Relaxed structures from a DFT study of C on Si's site next to S on Si's site in Si (Fd-3m)

They can include metastable forms, forms that only their symmetry keeps from distorting, and reference structures, such as a clean host or a free molecule. Many lattices were held, and may come from another functional. Learned potentials proposed many of the starting structures, and made any amorphous part.

A supercell with the defect (1 C, 1 S and 62 Si atoms), relaxed in r2SCAN:
64
Lattice="10.8884 0 0 0 0 10.8885 0 -10.8885 0" pbc="T T T"
Si 5.806 -10.329 0.559
Si 8.809 -2.028 0.637
Si 3.531 -1.718 0.552
Si 0.654 -10.189 0.707
Si 3.374 -7.475 0.709
Si 8.789 -7.52 0.671
Si 0.72 -4.704 0.661
Si 6.096 -4.731 0.653
Si 4.753 -3.277 1.945
Si 7.381 -0.661 1.936
Si 2.033 -6.085 2.049
Si 7.47 -6.114 2.023
Si 10.198 -3.386 2.016
Si 2.038 -0.662 2.044
Si 4.742 -8.848 2.05
Si 10.174 -8.833 2.053
Si 3.376 -10.189 3.427
Si 8.791 -10.224 3.361
Si 0.679 -7.48 3.404
Si 6.107 -7.492 3.411
Si 8.861 -4.777 3.372
Si 3.42 -4.702 3.361
Si 0.68 -2.031 3.401
Si 6.132 -2.035 3.384
Si 7.502 -3.413 4.718
Si 7.472 -8.875 4.775
Si 2.03 -8.834 4.797
Si 4.746 -6.123 4.756
Si 10.213 -6.127 4.761
Si 2.067 -3.385 4.773
Si 4.765 -0.677 4.754
Si 10.213 -0.66 4.755
Si 8.864 -7.526 6.109
Si 0.714 -4.778 6.112
Si 6.182 -4.808 6.081
Si 8.887 -2.085 6.085
Si 0.722 -10.228 6.178
Si 6.092 -10.241 6.171
Si 3.415 -7.522 6.182
Si 3.446 -2.028 6.164
Si 4.833 -3.472 7.429
Si 7.53 -0.745 7.443
Si 10.199 -8.878 7.499
Si 7.503 -6.174 7.468
Si 2.063 -6.117 7.502
Si 10.254 -3.414 7.469
Si 4.735 -8.932 7.598
Si 2.147 -0.661 7.591
S 6.241 -2.177 8.73
Si 6.124 -7.503 8.849
Si 8.889 -4.808 8.79
Si 0.699 -2.037 8.839
Si 8.801 -10.24 8.881
Si 0.673 -7.494 8.864
Si 3.432 -4.731 8.877
Si 3.524 -10.329 9.165
Si 7.542 -3.471 10.139
Si 7.374 -8.931 10.238
Si 2.033 -8.848 10.231
Si 4.757 -6.141 10.216
Si 10.213 -6.126 10.224
Si 2.138 -3.279 10.219
Si 10.218 -0.679 10.205
C 4.419 -0.305 10.552

A supercell with the defect (1 C, 1 S and 62 Si atoms), relaxed in HSE06:
64
Lattice="10.8884 0 0 0 0 10.8885 0 -10.8885 0" pbc="T T T"
Si 5.799 -10.331 0.558
Si 8.805 -2.025 0.637
Si 3.531 -1.712 0.551
Si 0.655 -10.188 0.708
Si 3.372 -7.475 0.711
Si 8.788 -7.52 0.671
Si 0.719 -4.703 0.661
Si 6.094 -4.731 0.653
Si 4.751 -3.275 1.943
Si 7.376 -0.659 1.936
Si 2.032 -6.084 2.049
Si 7.47 -6.113 2.022
Si 10.197 -3.384 2.015
Si 2.038 -0.662 2.044
Si 4.743 -8.847 2.051
Si 10.174 -8.833 2.053
Si 3.375 -10.188 3.427
Si 8.79 -10.225 3.361
Si 0.678 -7.481 3.404
Si 6.107 -7.491 3.411
Si 8.861 -4.777 3.371
Si 3.421 -4.702 3.361
Si 0.681 -2.03 3.4
Si 6.131 -2.036 3.384
Si 7.503 -3.412 4.717
Si 7.471 -8.875 4.775
Si 2.03 -8.833 4.797
Si 4.745 -6.124 4.756
Si 10.213 -6.127 4.76
Si 2.068 -3.384 4.773
Si 4.765 -0.677 4.752
Si 10.216 -0.66 4.754
Si 8.864 -7.526 6.109
Si 0.715 -4.778 6.111
Si 6.183 -4.81 6.081
Si 8.889 -2.085 6.083
Si 0.723 -10.228 6.18
Si 6.09 -10.241 6.172
Si 3.415 -7.522 6.183
Si 3.446 -2.026 6.166
Si 4.838 -3.471 7.432
Si 7.53 -0.747 7.442
Si 10.199 -8.877 7.5
Si 7.504 -6.176 7.468
Si 2.064 -6.116 7.502
Si 10.255 -3.413 7.468
Si 4.734 -8.933 7.601
Si 2.148 -0.66 7.595
S 6.252 -2.189 8.719
Si 6.124 -7.504 8.85
Si 8.891 -4.81 8.788
Si 0.699 -2.037 8.84
Si 8.801 -10.241 8.882
Si 0.673 -7.493 8.864
Si 3.433 -4.731 8.879
Si 3.525 -10.33 9.173
Si 7.539 -3.471 10.134
Si 7.371 -8.933 10.24
Si 2.033 -8.847 10.23
Si 4.757 -6.142 10.216
Si 10.214 -6.126 10.225
Si 2.139 -3.276 10.221
Si 10.219 -0.678 10.206
C 4.423 -0.312 10.549

A supercell with the defect (1 C, 1 S and 62 Si atoms), relaxed in PBEsol:
64
Lattice="10.8884 0 0 0 0 10.8885 0 -10.8885 0" pbc="T T T"
Si 5.812 -10.328 0.557
Si 8.809 -2.033 0.631
Si 3.532 -1.72 0.551
Si 0.655 -10.189 0.709
Si 3.375 -7.478 0.709
Si 8.787 -7.52 0.671
Si 0.722 -4.699 0.659
Si 6.097 -4.73 0.653
Si 4.753 -3.274 1.942
Si 7.385 -0.659 1.926
Si 2.033 -6.083 2.048
Si 7.468 -6.115 2.023
Si 10.196 -3.386 2.014
Si 2.036 -0.665 2.047
Si 4.743 -8.85 2.051
Si 10.174 -8.832 2.055
Si 3.375 -10.189 3.428
Si 8.789 -10.227 3.358
Si 0.68 -7.479 3.403
Si 6.106 -7.493 3.415
Si 8.862 -4.779 3.369
Si 3.422 -4.698 3.358
Si 0.676 -2.034 3.406
Si 6.135 -2.032 3.381
Si 7.504 -3.413 4.713
Si 7.471 -8.881 4.776
Si 2.029 -8.832 4.797
Si 4.742 -6.119 4.758
Si 10.213 -6.126 4.761
Si 2.068 -3.386 4.774
Si 4.767 -0.677 4.752
Si 10.21 -0.656 4.758
Si 8.869 -7.533 6.105
Si 0.717 -4.781 6.112
Si 6.188 -4.808 6.08
Si 8.884 -2.089 6.087
Si 0.725 -10.229 6.179
Si 6.091 -10.244 6.176
Si 3.416 -7.522 6.183
Si 3.452 -2.034 6.163
Si 4.84 -3.472 7.431
Si 10.198 -8.882 7.5
Si 7.508 -6.179 7.463
Si 2.064 -6.118 7.505
Si 10.258 -3.414 7.468
Si 7.521 -0.753 7.452
Si 4.732 -8.932 7.598
Si 2.156 -0.659 7.587
Si 6.125 -7.501 8.848
Si 8.89 -4.807 8.784
S 6.213 -2.157 8.758
Si 0.702 -2.033 8.836
Si 8.797 -10.243 8.882
Si 0.669 -7.494 8.865
Si 3.433 -4.73 8.877
Si 3.524 -10.328 9.159
Si 7.539 -3.472 10.132
Si 2.032 -8.851 10.23
Si 7.374 -8.93 10.241
Si 4.758 -6.142 10.216
Si 10.21 -6.122 10.228
Si 2.141 -3.275 10.219
Si 10.22 -0.678 10.205
C 4.418 -0.3 10.553

A supercell with the defect (1 C, 1 S and 62 Si atoms), relaxed in RPBE:
64
Lattice="10.8884 0 0 0 0 10.8885 0 -10.8885 0" pbc="T T T"
Si 5.813 -10.328 0.559
Si 8.81 -2.03 0.636
Si 3.529 -1.723 0.554
Si 0.655 -10.189 0.707
Si 3.374 -7.477 0.709
Si 8.788 -7.52 0.671
Si 0.72 -4.702 0.659
Si 6.096 -4.731 0.653
Si 4.751 -3.278 1.944
Si 7.384 -0.658 1.932
Si 2.033 -6.084 2.049
Si 7.468 -6.115 2.024
Si 10.197 -3.386 2.015
Si 2.036 -0.665 2.046
Si 4.744 -8.849 2.05
Si 10.174 -8.833 2.054
Si 3.376 -10.189 3.427
Si 8.791 -10.226 3.36
Si 0.68 -7.48 3.403
Si 6.107 -7.492 3.413
Si 8.862 -4.778 3.371
Si 3.422 -4.7 3.36
Si 0.678 -2.033 3.404
Si 6.134 -2.034 3.382
Si 7.503 -3.412 4.716
Si 7.472 -8.877 4.775
Si 2.03 -8.833 4.797
Si 4.743 -6.121 4.757
Si 10.213 -6.127 4.761
Si 2.067 -3.386 4.773
Si 4.766 -0.677 4.752
Si 10.212 -0.657 4.757
Si 8.867 -7.529 6.107
Si 0.716 -4.779 6.112
Si 6.185 -4.808 6.08
Si 8.886 -2.086 6.086
Si 0.723 -10.229 6.179
Si 6.091 -10.24 6.171
Si 3.416 -7.521 6.182
Si 3.447 -2.031 6.161
Si 4.834 -3.473 7.429
Si 7.526 -0.745 7.446
Si 10.199 -8.88 7.5
Si 7.505 -6.177 7.466
Si 2.063 -6.118 7.504
Si 10.256 -3.413 7.469
Si 4.732 -8.932 7.597
Si 2.151 -0.659 7.588
S 6.221 -2.16 8.75
Si 6.124 -7.503 8.849
Si 8.89 -4.808 8.787
Si 0.702 -2.035 8.837
Si 8.801 -10.24 8.881
Si 0.671 -7.494 8.865
Si 3.432 -4.732 8.877
Si 3.523 -10.327 9.158
Si 7.542 -3.472 10.138
Si 7.375 -8.931 10.241
Si 2.033 -8.85 10.229
Si 4.758 -6.142 10.216
Si 10.212 -6.125 10.227
Si 2.139 -3.279 10.221
Si 10.22 -0.679 10.205
C 4.423 -0.309 10.547
